Relaxed structures from a DFT study of gaseous ClCN; name: cyanogen chloride

They can include metastable forms and fragments. An ion may have rearranged or come apart. Learned potentials proposed many of the starting structures.

The neutral form of the molecule with SMILES ClC#N (1 C, 1 Cl and 1 N atoms, singlet), relaxed in ωB97X-D3(BJ):
3
pbc="F F F"
Cl 1.467 0.099 0
C -0.16 -0.011 0
N -1.307 -0.089 0

The cation of the molecule with SMILES ClC#N (1 C, 1 Cl and 1 N atoms, charge +1, doublet), relaxed in ωB97X-D3(BJ):
3
pbc="F F F"
Cl 1.427 0.082 0.158
C -0.118 -0.007 -0.013
N -1.309 -0.075 -0.145

The anion of the molecule with SMILES ClC#N (1 C, 1 Cl and 1 N atoms, charge -1, doublet), relaxed in ωB97X-D3(BJ):
3
pbc="F F F"
Cl 1.931 0.056 -0.005
C -0.412 0.143 0.06
N -1.518 -0.199 -0.056
